Relaxed crystal structures

Li6O(PO4)Br (F-43m), relaxed in r2SCAN:
{"group": "F-43m", "cell": {"a": 8.271}, "sites": [["Li", "24f", 0.2329, 0, 0], ["P", "4c", 0.25, 0.25, 0.25], ["O", "4a", 0, 0, 0], ["O", "16e", 0.3579, 0.3579, 0.3579], ["Br", "4d", 0.75, 0.75, 0.75]]}

KBPO4F (Cc), relaxed in r2SCAN:
{"group": "Cc", "cell": {"a": 4.303, "b": 7.906, "c": 12.104, "beta": 90.33}, "sites": [["K", "4a", 0, 0.1511, 0], ["B", "4a", 0.096, 0.1602, 0.6992], ["P", "4a", 0.089, 0.4832, 0.7798], ["O", "4a", 0.2401, 0.3203, 0.7312], ["O", "4a", 0.3383, 0.0315, 0.6915], ["O", "4a", 0.3538, 0.3824, 0.2774], ["O", "4a", 0.4724, 0.0308, 0.3946], ["F", "4a", 0.4706, 0.3261, 0.0907]]}
